Relaxed structures from a DFT study of an N vacancy near the interface of Si3N4 on the polar faces of GaN

They can include metastable forms and reference structures, such as a clean host or a free molecule. Learned potentials proposed many of the starting structures, and made any amorphous part.

A periodic cell (Ga75H21N145Si50, charge -4, net moment 1 μB), relaxed in r2SCAN:
291
Lattice="11.4786 0 0 -0.4415 11.4701 0 -0.2932 -0.2245 23.9293" pbc="T T T"
H 7.235 10.361 0.011
N 10.155 1.208 0.439
N 0.026 6.621 0.519
N 9.169 4.389 0.665
N 6.109 4.964 0.75
N 1.665 0.417 0.841
N 6.968 1.956 0.777
N 3.812 2.704 0.828
N 0.745 3.551 0.826
N 3.033 5.768 0.849
N 2.136 8.85 0.838
N 10.515 9.626 0.787
N 4.284 11.078 0.775
N 8.275 7.346 0.901
N 5.227 8.067 0.866
N 7.399 10.407 1.004
Ga 8.721 2.466 1.276
Ga 10.115 7.826 1.342
Ga 0.374 1.663 1.374
Ga 5.671 3.153 1.414
Ga 10.928 4.864 1.426
Ga 7.832 5.542 1.439
Ga 4.726 6.251 1.412
Ga 1.757 7.019 1.378
Ga 0.806 10.175 1.415
Ga 9.22 10.969 1.353
Ga 6.512 0.275 1.468
Ga 3.347 0.889 1.465
Ga 2.557 4.079 1.468
Ga 6.965 8.615 1.523
Ga 3.887 9.33 1.493
N 0.33 1.737 3.349
N 8.767 2.492 3.292
N 10.941 4.827 3.345
N 7.839 5.522 3.346
N 10.067 7.834 3.295
N 9.202 10.917 3.326
N 6.508 0.195 3.411
N 3.444 0.942 3.409
N 5.622 3.247 3.364
N 2.539 4 3.407
N 4.78 6.312 3.375
N 1.655 7.086 3.356
N 6.955 8.623 3.42
N 3.876 9.364 3.406
N 0.773 10.114 3.384
Ga 1.649 0.443 4.012
Ga 10.065 1.221 4.017
Ga 6.991 1.994 3.988
Ga 3.869 2.731 4.037
Ga 0.769 3.509 4.022
Ga 9.186 4.257 3.996
Ga 6.071 5.02 4.013
Ga 2.987 5.807 3.996
Ga -0.101 6.604 4.038
Ga 8.296 7.322 3.958
Ga 5.2 8.083 4.05
Ga 2.092 8.859 4.036
Ga 10.493 9.608 4.036
Ga 7.437 10.42 4.022
Ga 4.32 11.155 4.067
N 8.21 7.298 5.848
N 9.2 4.268 5.946
N 6.059 5.018 5.949
N 1.663 0.456 5.976
N 10.08 1.197 5.985
N 6.989 1.987 5.952
N 3.873 2.747 5.983
N 0.78 3.524 5.978
N 2.978 5.819 5.954
N -0.122 6.605 5.981
N 5.185 8.104 5.979
N 2.11 8.884 5.976
N 10.494 9.563 6.008
N 7.445 10.409 5.971
N 4.33 11.167 6.007
Ga 7.836 5.529 6.54
Ga 6.557 0.205 6.618
Ga 3.426 0.969 6.636
Ga 0.361 1.74 6.646
Ga 8.758 2.483 6.605
Ga 5.648 3.238 6.607
Ga 2.551 4.035 6.614
Ga 10.957 4.824 6.638
Ga 4.748 6.31 6.593
Ga 1.657 7.105 6.611
Ga 6.971 8.617 6.56
Ga 3.87 9.381 6.622
Ga 9.912 7.778 6.727
Ga 0.776 10.143 6.651
Ga 9.223 10.868 6.662
N 7.854 5.535 8.472
N 4.769 6.322 8.536
N 1.714 7.15 8.548
N 7.011 8.635 8.505
N 6.585 0.205 8.576
N 3.476 1.009 8.584
N 0.392 1.786 8.617
N 8.784 2.49 8.56
N 5.67 3.255 8.553
N 2.574 4.054 8.569
N 10.991 4.93 8.589
N 3.925 9.39 8.56
N 0.896 10.233 8.599
N 9.3 10.83 8.627
Ga 8.476 7.363 8.907
Ga 9.221 4.326 9.117
Ga 6.119 5.053 9.136
Ga 5.262 8.104 9.136
Ga 10.113 1.195 9.213
Ga 7.006 1.997 9.207
Ga 3.905 2.789 9.23
Ga 0.813 3.597 9.248
Ga 2.99 5.843 9.198
Ga -0.123 6.926 9.218
Ga 2.165 8.915 9.236
Ga 7.495 10.394 9.197
Ga 4.348 11.177 9.183
Ga 1.73 0.507 9.289
Ga 10.711 9.544 9.405
N 8.431 7.429 10.925
N 9.217 4.362 11.052
N 6.169 5.076 11.062
N 3.029 5.84 11.143
N -0.022 6.652 11.135
N 5.282 8.103 11.074
N 4.307 11.144 11.116
N 10.08 1.275 11.152
N 7 1.994 11.178
N 3.926 2.807 11.173
N 2.181 8.877 11.207
N 7.466 10.432 11.168
N 1.745 0.475 11.266
N 0.85 3.557 11.251
N 10.611 9.832 11.49
Ga 10.983 4.892 11.643
Ga 7.912 5.685 11.644
Ga 8.782 2.588 11.695
Ga 4.822 6.312 11.688
Ga 10.141 7.963 11.733
Ga 7.064 8.609 11.654
Ga 6.5 0.179 11.751
Ga 0.373 1.74 11.848
Ga 5.702 3.315 11.784
Ga 1.713 7.086 11.831
Ga 3.972 9.34 11.753
Ga 3.512 1.017 11.874
Ga 2.63 4.084 11.921
Ga 9.161 11.037 11.909
Ga 0.973 10.165 12.053
H 0.23 1.552 13.392
H 3.775 1.107 13.454
N 8.973 2.947 13.559
N 10.817 5.203 13.594
N 8.11 5.791 13.592
N 4.934 6.254 13.592
N 10.023 7.82 13.648
N 7.033 8.307 13.574
N 5.686 11.322 13.579
N 5.676 3.506 13.697
N 2.974 4.31 13.799
N 1.437 7.144 13.763
N 4.088 8.773 13.768
N 9.045 -0.008 13.952
H 6.632 3.703 13.985
H 0.009 4.533 13.998
N 1.612 9.823 13.996
Si 9.168 4.578 14.058
Si 8.428 7.42 14.136
H 4.265 9.727 14.117
Si 5.513 7.704 14.179
Si 4.601 4.742 14.292
Si -0.189 6.838 14.258
H 0.466 2.65 14.431
Si 2.429 8.351 14.488
H 9.356 10.967 14.476
Si 5.522 1.187 14.607
Si 6.988 11.134 14.644
Si 8.818 1.701 14.711
N 0.58 3.38 15.144
Si 2.216 3.877 15.248
N 7.256 1.321 15.284
Si 0.917 10.579 15.276
N 1.524 0.782 15.53
N 9.224 4.332 15.733
N 10.689 10.61 15.691
N 3.372 2.683 15.842
N 10.104 1.823 15.908
N 5.719 7.639 15.902
N 8.489 7.831 15.862
N 4.614 0.287 16.001
N -0.359 6.774 16.019
N 6.62 10.141 15.972
Si 10.632 3.445 16.145
N 4.715 4.82 16.056
N 2.837 8.029 16.181
Si -0.101 0.782 16.275
Si 3.037 1.122 16.303
H 9.089 5.123 16.346
N 1.974 5.221 16.406
Si 7.065 8.556 16.457
Si 4.575 3.303 16.911
Si 9.83 7.562 16.893
Si 4.404 7.878 16.912
N 1.315 10.006 16.926
H 6.419 1.974 17.01
Si 5.269 10.782 16.965
Si 0.523 5.724 17.145
Si 3.478 5.348 17.191
Si -0.342 10.176 17.309
N 11.08 4.186 17.597
Si 2.542 9.129 17.615
N 4.292 9.483 17.62
N 5.718 2.314 17.679
H 6.829 6.023 17.827
N 2.587 1.323 17.941
N 10.325 8.89 17.946
N -0.141 0.293 17.998
N 9.414 6.414 18.087
N 4.09 6.646 18.102
N 6.87 0.078 18.191
N 3.548 3.954 18.172
N 7.117 8.723 18.173
H 2.028 0.595 18.355
H 8.765 2.111 18.566
N 0.621 6.713 18.588
Si 7.942 5.969 18.787
Si 2.697 2.711 18.916
Si 7.388 10.324 18.891
Si 10.066 3.858 19.029
Si 5.926 1.25 19.13
N 9.636 2.178 19.088
N 8.36 4.4 19.32
N 2.115 8.812 19.346
Si 10.37 0.667 19.405
Si 10.582 6.483 19.371
N 8.992 10.643 19.503
Si 10.122 9.27 19.647
Si 6.512 8.09 19.731
Si 4.29 6.24 19.821
N 4.984 -0.088 19.945
N 1.317 3.009 19.94
Si 1.618 7.232 19.942
N 3.821 2.273 20.114
N 10.934 4.941 20.061
N 5.438 4.871 20.158
N 7.51 6.822 20.246
N 6.406 2.45 20.347
N 2.58 5.824 20.267
N 9.908 7.742 20.314
N 4.906 7.882 20.285
N 6.644 9.72 20.323
Si 7.121 4.014 20.426
N 2.152 0.288 20.503
Si 1.129 4.618 20.608
N -0.019 9.862 20.604
Si 1.727 10.034 20.586
Si 4.904 3.338 20.747
Si 3.783 0.716 20.79
Si 4.788 9.715 20.802
Si 1.135 1.577 21.027
N 11.001 0.923 21.083
H -0.375 10.691 21.1
N 0.716 7.329 21.545
Si 8.706 7.337 21.471
H 0.183 8.198 21.515
N 3.145 9.851 21.673
Si 7.265 10.069 21.923
N 8.372 0.252 22.133
N 7.361 4.275 22.159
N 0.77 4.795 22.31
N 9.551 5.991 22.341
N 8.206 8.714 22.304
N 4.513 3.61 22.398
N 5.529 10.128 22.399
H 7.581 0.799 22.499
N 4.079 0.918 22.464
Si 9.838 1.205 22.515
N 1.673 2.278 22.513
N 10.118 3.001 22.499
H 5.495 6.086 22.539
Si -0.158 6.21 22.651
Si 8.968 4.36 22.831
Si 5.782 4.693 22.94
Si 3.417 2.383 23.042
Si 0.366 3.316 23.038
Si 4.05 10.808 22.966
H 1.888 8.629 23.745
H 10.167 9.412 23.693
H 7.933 7.274 23.82
H 4.954 7.893 23.776

A periodic cell (Ga75H21N145Si50, charge -4, net moment 1 μB), relaxed in r2SCAN:
291
Lattice="11.4786 0 0 -0.4415 11.4701 0 -0.2932 -0.2245 23.9293" pbc="T T T"
H 7.331 10.412 0.049
N 0.015 6.611 0.529
N 10.049 1.248 0.679
N 9.159 4.382 0.684
N 6.945 1.965 0.821
N 3.808 2.699 0.826
N 0.755 3.532 0.822
N 6.106 4.965 0.758
N 3.037 5.762 0.841
N 2.129 8.858 0.841
N 10.495 9.643 0.825
N 4.276 11.082 0.781
N 1.648 0.423 0.884
N 8.275 7.346 0.911
N 5.228 8.071 0.881
N 7.4 10.41 1.052
Ga 8.686 2.479 1.339
Ga 0.346 1.66 1.411
Ga 5.653 3.163 1.432
Ga 10.931 4.833 1.408
Ga 4.726 6.251 1.417
Ga 1.765 7.018 1.363
Ga 10.109 7.834 1.352
Ga 0.795 10.177 1.439
Ga 6.502 0.273 1.482
Ga 3.337 0.892 1.476
Ga 2.553 4.074 1.462
Ga 7.83 5.547 1.451
Ga 6.968 8.614 1.543
Ga 3.884 9.332 1.504
Ga 9.206 10.975 1.453
N 8.751 2.497 3.34
N 10.943 4.798 3.315
N 1.682 7.082 3.328
N 10.084 7.819 3.297
N 6.505 0.191 3.426
N 3.446 0.936 3.421
N 0.334 1.729 3.381
N 5.62 3.253 3.384
N 2.546 3.993 3.402
N 7.85 5.526 3.357
N 4.794 6.308 3.375
N 6.968 8.611 3.439
N 3.882 9.359 3.414
N 0.768 10.102 3.404
N 9.206 10.899 3.402
Ga 1.649 0.431 4.032
Ga 10.066 1.224 4.046
Ga 6.978 1.991 4.01
Ga 0.78 3.501 4.027
Ga 9.189 4.266 4.013
Ga 6.086 5.027 4.036
Ga 3.002 5.799 3.996
Ga -0.07 6.573 4.008
Ga 8.322 7.32 4.013
Ga 2.094 8.848 4.045
Ga 3.87 2.727 4.052
Ga 5.209 8.076 4.067
Ga 10.5 9.575 4.09
Ga 7.426 10.408 4.051
Ga 4.318 11.147 4.085
N 9.208 4.275 5.948
N 3.021 5.793 5.943
N -0.04 6.528 5.897
N 8.278 7.321 5.9
N 1.665 0.432 5.989
N 10.08 1.209 5.992
N 6.988 1.983 5.965
N 3.884 2.73 5.994
N 0.804 3.49 5.971
N 6.098 5.021 5.965
N 5.194 8.096 5.988
N 2.11 8.87 5.976
N 10.492 9.552 6.041
N 7.429 10.409 5.98
N 4.324 11.156 6.019
Ga 6.548 0.2 6.635
Ga 8.759 2.499 6.616
Ga 5.658 3.247 6.618
Ga 2.564 4.025 6.616
Ga 10.984 4.802 6.622
Ga 7.875 5.573 6.592
Ga 4.775 6.3 6.613
Ga 1.685 7.073 6.606
Ga 6.994 8.606 6.599
Ga 3.865 9.362 6.64
Ga 3.419 0.953 6.651
Ga 0.367 1.721 6.658
Ga 0.763 10.114 6.686
Ga 9.209 10.874 6.663
Ga 10.059 7.725 6.907
N 7.887 5.62 8.512
N 1.848 7.1 8.528
N 6.87 8.709 8.518
N 6.539 0.233 8.587
N 3.443 0.99 8.602
N 0.398 1.755 8.624
N 8.762 2.543 8.56
N 5.666 3.264 8.563
N 2.589 4.027 8.57
N 11.02 4.826 8.56
N 4.814 6.295 8.554
N 3.853 9.394 8.573
N 0.79 10.188 8.627
N 9.211 10.963 8.587
Ga -0.073 6.879 9
Ga 8.48 7.612 8.998
Ga 9.224 4.379 9.111
Ga 5.193 8.106 9.145
Ga 10.089 1.244 9.2
Ga 7.004 2.011 9.189
Ga 3.904 2.768 9.221
Ga 0.825 3.558 9.241
Ga 6.175 5.059 9.153
Ga 3.044 5.806 9.204
Ga 2.085 8.888 9.228
Ga 7.465 10.418 9.186
Ga 4.318 11.159 9.179
Ga 1.688 0.448 9.302
Ga 10.463 9.456 9.363
N 9.206 4.366 11.05
N -0.049 6.663 11.019
N 8.355 7.395 11.005
N 10.072 1.285 11.147
N 6.153 5.011 11.111
N 5.247 8.072 11.091
N 4.29 11.119 11.129
N 7 1.98 11.166
N 3.914 2.79 11.19
N 0.842 3.554 11.248
N 3.021 5.824 11.157
N 2.145 8.874 11.203
N 7.454 10.423 11.169
N 1.753 0.479 11.316
Ga 10.972 4.92 11.595
N 10.591 9.859 11.578
Ga 6.503 0.164 11.707
Ga 8.784 2.599 11.677
Ga 7.895 5.668 11.675
Ga 4.813 6.275 11.697
Ga 10.114 7.974 11.663
Ga 7.029 8.601 11.67
Ga 3.932 9.299 11.746
Ga 3.526 1.002 11.836
Ga 5.694 3.256 11.764
Ga 1.662 7.08 11.781
Ga 0.354 1.746 11.855
Ga 2.604 4.085 11.915
Ga 9.152 11.041 11.901
Ga 0.936 10.151 12.062
H 0.191 1.59 13.399
N 6.105 -0.039 13.538
H 3.967 1.207 13.487
N 8.926 2.963 13.543
N 10.803 5.197 13.567
N 8.081 5.779 13.626
N 5.024 6.113 13.602
N 10.01 7.797 13.614
N 7.004 8.291 13.587
N 1.419 7.127 13.739
N 5.597 3.163 13.848
N 2.972 4.276 13.8
N 4.087 8.669 13.758
N 9.001 0.026 13.961
H 0.001 4.529 13.953
N 1.666 9.818 13.988
H 6.569 3.39 14.083
Si 9.157 4.581 14.055
Si 8.423 7.419 14.121
H 4.281 9.613 14.126
Si -0.209 6.833 14.236
Si 5.524 7.616 14.182
Si 4.583 4.654 14.334
H 0.466 2.675 14.422
Si 5.518 1.309 14.499
Si 2.417 8.318 14.478
H 9.314 10.985 14.464
Si 6.945 11.193 14.626
Si 8.802 1.727 14.697
N 0.579 3.39 15.152
Si 0.938 10.581 15.243
N 7.21 1.389 15.26
Si 2.199 3.901 15.259
N 1.54 0.795 15.472
N 10.704 10.615 15.624
N 9.219 4.33 15.731
N 3.392 2.725 15.838
N 8.486 7.859 15.848
N 4.645 0.427 15.9
N 10.101 1.836 15.867
N 5.713 7.643 15.905
N 6.595 10.173 15.93
N -0.365 6.781 16.005
Si 10.627 3.454 16.146
N 4.738 4.824 16.072
Si -0.101 0.788 16.207
N 2.823 8.015 16.183
Si 3.029 1.163 16.264
H 9.084 5.131 16.333
N 1.981 5.239 16.406
Si 7.056 8.586 16.432
Si 9.825 7.577 16.879
Si 4.398 7.918 16.902
N 1.307 10.024 16.899
Si 5.273 10.855 16.913
H 6.426 2.013 17.023
Si 4.575 3.329 16.953
Si 0.519 5.745 17.138
Si 3.485 5.383 17.191
Si -0.357 10.193 17.26
N 4.259 9.563 17.535
N 11.085 4.21 17.587
Si 2.522 9.148 17.596
N 5.725 2.342 17.697
H 6.829 6.035 17.816
N -0.146 0.315 17.915
N 2.592 1.351 17.904
N 10.326 8.907 17.921
N 9.412 6.43 18.078
N 4.101 6.68 18.101
N 6.857 0.106 18.172
N 3.552 3.992 18.183
N 7.094 8.758 18.15
H 2.033 0.622 18.319
H 8.741 2.157 18.452
N 0.62 6.73 18.586
Si 7.939 5.985 18.779
Si 2.725 2.725 18.91
Si 7.386 10.353 18.881
N 9.609 2.206 18.978
Si 10.059 3.876 19.009
Si 5.918 1.268 19.146
Si 10.374 0.716 19.322
N 8.362 4.426 19.328
N 2.124 8.826 19.334
Si 10.58 6.496 19.367
N 8.998 10.675 19.448
Si 10.124 9.298 19.628
Si 6.522 8.117 19.717
Si 4.297 6.261 19.823
N 1.379 3.049 19.932
Si 1.616 7.251 19.941
N 5.011 -0.099 19.958
N 3.888 2.252 20.063
N 10.939 4.947 20.052
N 5.443 4.881 20.165
N 7.51 6.842 20.232
N 2.587 5.854 20.272
N 9.908 7.764 20.307
N 4.916 7.907 20.274
N 6.671 9.736 20.329
N 6.433 2.458 20.363
Si 7.135 4.025 20.437
N 2.185 0.301 20.466
Si 1.141 4.634 20.608
N -0.019 9.89 20.586
Si 1.727 10.052 20.572
Si 3.804 0.71 20.786
Si 4.921 3.342 20.751
Si 4.799 9.717 20.812
N 11.036 0.988 20.901
Si 1.142 1.588 20.966
H -0.364 10.773 21.007
Si 8.709 7.331 21.466
H 0.163 8.196 21.524
N 0.704 7.332 21.554
N 3.143 9.854 21.674
Si 7.277 10.053 21.948
N 8.421 0.192 22.22
N 7.361 4.279 22.173
N 0.766 4.779 22.311
N 9.55 5.972 22.338
N 8.196 8.681 22.329
N 4.507 3.608 22.397
N 5.531 10.116 22.412
H 7.631 0.801 22.457
N 4.089 0.919 22.462
N 1.679 2.262 22.485
N 10.125 2.953 22.549
Si 9.951 1.083 22.636
H 5.488 6.087 22.552
Si -0.167 6.191 22.649
Si 8.975 4.321 22.843
Si 5.779 4.692 22.945
Si 3.407 2.375 23.036
Si 0.359 3.279 23.026
Si 4.053 10.807 22.967
H 1.882 8.659 23.749
H 10.132 9.464 23.735
H 7.935 7.283 23.83
H 4.964 7.903 23.791

A periodic cell (Ga75H21N145Si50, charge -3), relaxed in r2SCAN:
291
Lattice="11.4786 0 0 -0.4415 11.4701 0 -0.2932 -0.2245 23.9293" pbc="T T T"
H 7.239 10.343 0.007
N 10.157 1.215 0.429
N 0.024 6.626 0.523
N 9.171 4.395 0.666
N 1.668 0.419 0.836
N 6.974 1.957 0.775
N 3.817 2.706 0.831
N 0.746 3.557 0.828
N 6.11 4.967 0.753
N 3.034 5.769 0.85
N 2.14 8.851 0.837
N 10.521 9.627 0.78
N 4.286 11.082 0.773
N 8.278 7.347 0.903
N 5.231 8.069 0.868
N 7.403 10.407 0.999
Ga 8.723 2.476 1.266
Ga 10.116 7.83 1.343
Ga 9.224 10.967 1.341
Ga 0.382 1.667 1.371
Ga 5.676 3.155 1.414
Ga 10.932 4.869 1.427
Ga 7.831 5.545 1.443
Ga 4.727 6.253 1.415
Ga 1.761 7.021 1.379
Ga 0.812 10.176 1.412
Ga 6.516 0.273 1.462
Ga 3.35 0.891 1.464
Ga 2.562 4.082 1.472
Ga 6.968 8.615 1.526
Ga 3.891 9.332 1.493
N 0.335 1.735 3.345
N 8.776 2.487 3.279
N 10.945 4.826 3.344
N 7.844 5.517 3.347
N 10.071 7.831 3.294
N 9.207 10.916 3.315
N 6.514 0.19 3.406
N 3.449 0.938 3.408
N 5.628 3.242 3.364
N 2.544 3.997 3.41
N 4.784 6.308 3.377
N 1.659 7.083 3.357
N 6.96 8.617 3.421
N 3.881 9.361 3.406
N 0.778 10.111 3.381
Ga 1.654 0.439 4.011
Ga 10.072 1.216 4.013
Ga 6.997 1.988 3.981
Ga 3.875 2.726 4.037
Ga 0.774 3.506 4.021
Ga 9.191 4.253 3.993
Ga 6.074 5.016 4.014
Ga 2.992 5.804 4
Ga -0.096 6.602 4.039
Ga 8.3 7.316 3.959
Ga 2.096 8.856 4.036
Ga 10.498 9.606 4.03
Ga 7.442 10.415 4.017
Ga 5.203 8.078 4.051
Ga 4.325 11.151 4.066
N 8.215 7.287 5.849
N 6.997 1.979 5.947
N 9.204 4.258 5.942
N 1.667 0.449 5.975
N 10.086 1.188 5.98
N 3.877 2.737 5.985
N 0.784 3.517 5.977
N 6.063 5.008 5.95
N 2.983 5.81 5.958
N -0.118 6.597 5.981
N 5.189 8.092 5.982
N 2.114 8.876 5.978
N 10.499 9.556 6.003
N 7.451 10.399 5.967
N 4.335 11.158 6.009
Ga 7.839 5.518 6.542
Ga 6.564 0.196 6.612
Ga 3.429 0.959 6.636
Ga 0.366 1.733 6.645
Ga 8.765 2.474 6.601
Ga 5.653 3.227 6.603
Ga 2.555 4.026 6.615
Ga 10.961 4.816 6.635
Ga 4.754 6.297 6.599
Ga 1.662 7.096 6.612
Ga 6.975 8.607 6.556
Ga 3.875 9.37 6.621
Ga 9.917 7.77 6.723
Ga 0.78 10.136 6.651
Ga 9.229 10.86 6.657
N 7.853 5.518 8.478
N 4.779 6.297 8.548
N 7.014 8.618 8.503
N 6.592 0.188 8.576
N 3.479 0.995 8.594
N 0.398 1.774 8.621
N 8.793 2.477 8.556
N 5.675 3.235 8.555
N 2.579 4.04 8.576
N 10.995 4.921 8.587
N 1.72 7.136 8.551
N 3.931 9.37 8.563
N 0.9 10.224 8.605
N 9.306 10.818 8.624
Ga 8.48 7.348 8.903
Ga 9.228 4.314 9.113
Ga 6.126 5.025 9.149
Ga 5.268 8.082 9.135
Ga 10.12 1.181 9.211
Ga 7.017 1.982 9.193
Ga 3.909 2.776 9.226
Ga 0.814 3.586 9.247
Ga 2.994 5.83 9.202
Ga -0.118 6.91 9.216
Ga 2.167 8.901 9.235
Ga 7.504 10.373 9.189
Ga 4.353 11.157 9.174
Ga 1.731 0.497 9.299
Ga 10.715 9.532 9.405
N 8.432 7.407 10.92
N 9.224 4.348 11.048
N 6.177 5.017 11.1
N -0.02 6.64 11.134
N 5.285 8.061 11.078
N 4.312 11.114 11.121
N 10.087 1.26 11.153
N 7.016 1.971 11.17
N 3.933 2.79 11.194
N 3.032 5.823 11.155
N 2.18 8.861 11.208
N 7.479 10.403 11.164
N 1.764 0.47 11.311
N 0.851 3.546 11.255
N 10.618 9.823 11.496
Ga 10.984 4.883 11.644
Ga 7.925 5.667 11.649
Ga 6.522 0.152 11.713
Ga 8.796 2.579 11.689
Ga 4.828 6.268 11.694
Ga 10.142 7.952 11.726
Ga 7.064 8.581 11.65
Ga 3.972 9.299 11.748
Ga 3.54 0.997 11.846
Ga 5.715 3.257 11.783
Ga 1.71 7.074 11.832
Ga 0.371 1.735 11.862
Ga 2.62 4.074 11.922
Ga 9.167 11.024 11.908
Ga 0.98 10.147 12.065
H 0.193 1.569 13.405
N 6.116 -0.069 13.539
H 4.043 1.241 13.549
N 8.956 2.957 13.553
N 10.812 5.199 13.596
N 8.107 5.787 13.594
N 5.018 6.122 13.6
N 10.018 7.817 13.641
N 7.016 8.276 13.565
N 5.615 3.205 13.84
N 2.97 4.277 13.807
N 1.431 7.135 13.765
N 4.09 8.685 13.757
N 9.016 0.017 13.969
H 0.002 4.532 14.002
N 1.633 9.824 14.003
H 6.581 3.429 14.097
Si 9.164 4.58 14.061
Si 8.425 7.419 14.133
H 4.296 9.629 14.119
Si 5.525 7.621 14.177
Si 4.586 4.657 14.338
Si -0.198 6.837 14.259
H 0.452 2.66 14.441
Si 5.484 1.289 14.484
Si 2.421 8.336 14.494
H 9.319 10.984 14.496
Si 6.949 11.194 14.631
Si 8.802 1.725 14.712
N 0.566 3.384 15.162
N 7.205 1.387 15.25
Si 2.192 3.892 15.263
Si 0.919 10.591 15.27
N 1.525 0.8 15.509
N 9.208 4.336 15.737
N 10.689 10.629 15.681
N 3.38 2.716 15.847
N 4.637 0.404 15.922
N 10.085 1.834 15.912
N 5.714 7.644 15.899
N 8.482 7.853 15.853
N 6.598 10.171 15.936
N -0.371 6.783 16.018
N 4.722 4.822 16.081
Si 10.614 3.455 16.159
N 2.824 8.028 16.187
Si -0.108 0.8 16.266
Si 3.029 1.154 16.286
H 9.067 5.131 16.345
N 1.966 5.238 16.404
Si 7.054 8.585 16.436
Si 9.819 7.579 16.89
Si 4.399 7.911 16.903
N 1.308 10.028 16.92
Si 5.269 10.847 16.919
H 6.402 2.011 17.016
Si 4.554 3.325 16.963
Si 0.51 5.741 17.148
Si 3.467 5.378 17.196
Si -0.349 10.195 17.303
N 11.072 4.202 17.604
Si 2.531 9.151 17.608
N 4.272 9.549 17.555
N 5.707 2.337 17.699
H 6.823 6.036 17.823
N 2.589 1.343 17.928
N 10.318 8.908 17.938
N -0.144 0.313 17.993
N 9.406 6.43 18.084
N 4.088 6.677 18.1
N 6.866 0.108 18.172
N 3.517 3.985 18.19
N 7.101 8.754 18.152
H 2.035 0.609 18.341
H 8.752 2.127 18.603
N 0.615 6.732 18.587
Si 7.934 5.983 18.784
Si 2.68 2.723 18.927
Si 7.379 10.348 18.878
Si 10.061 3.875 19.039
Si 5.924 1.264 19.137
N 9.637 2.195 19.102
N 8.355 4.416 19.324
N 2.118 8.831 19.338
Si 10.367 0.68 19.408
Si 10.575 6.501 19.369
N 8.986 10.661 19.495
Si 10.116 9.286 19.64
Si 6.508 8.114 19.716
Si 4.287 6.262 19.822
N 4.981 -0.072 19.941
N 1.302 3.019 19.948
Si 1.613 7.251 19.941
N 3.814 2.289 20.115
N 10.929 4.962 20.064
N 5.432 4.887 20.158
N 7.503 6.846 20.237
N 2.576 5.845 20.267
N 9.903 7.76 20.312
N 4.903 7.908 20.273
N 6.642 9.743 20.312
N 6.402 2.465 20.354
Si 7.116 4.029 20.429
N 2.147 0.306 20.499
Si 1.123 4.636 20.61
N -0.022 9.877 20.592
Si 1.724 10.051 20.58
Si 3.78 0.729 20.79
Si 4.897 3.354 20.75
Si 4.785 9.731 20.799
Si 1.13 1.587 21.038
N 10.994 0.928 21.102
H -0.379 10.699 21.098
N 0.71 7.348 21.547
Si 8.699 7.356 21.466
H 0.174 8.214 21.514
N 3.142 9.867 21.667
Si 7.261 10.087 21.914
N 8.364 0.273 22.129
N 7.359 4.291 22.162
N 0.769 4.812 22.312
N 9.546 6.009 22.343
N 8.203 8.734 22.3
N 4.51 3.623 22.402
N 5.527 10.143 22.393
H 7.573 0.811 22.507
N 4.076 0.929 22.464
Si 9.819 1.231 22.509
N 1.671 2.29 22.52
N 10.118 3.018 22.499
H 5.492 6.099 22.546
Si -0.162 6.225 22.652
Si 8.966 4.377 22.832
Si 5.779 4.705 22.943
Si 3.418 2.393 23.045
Si 0.369 3.334 23.041
Si 4.048 10.819 22.963
H 1.893 8.627 23.744
H 10.171 9.406 23.688
H 7.935 7.269 23.821
H 4.958 7.892 23.777
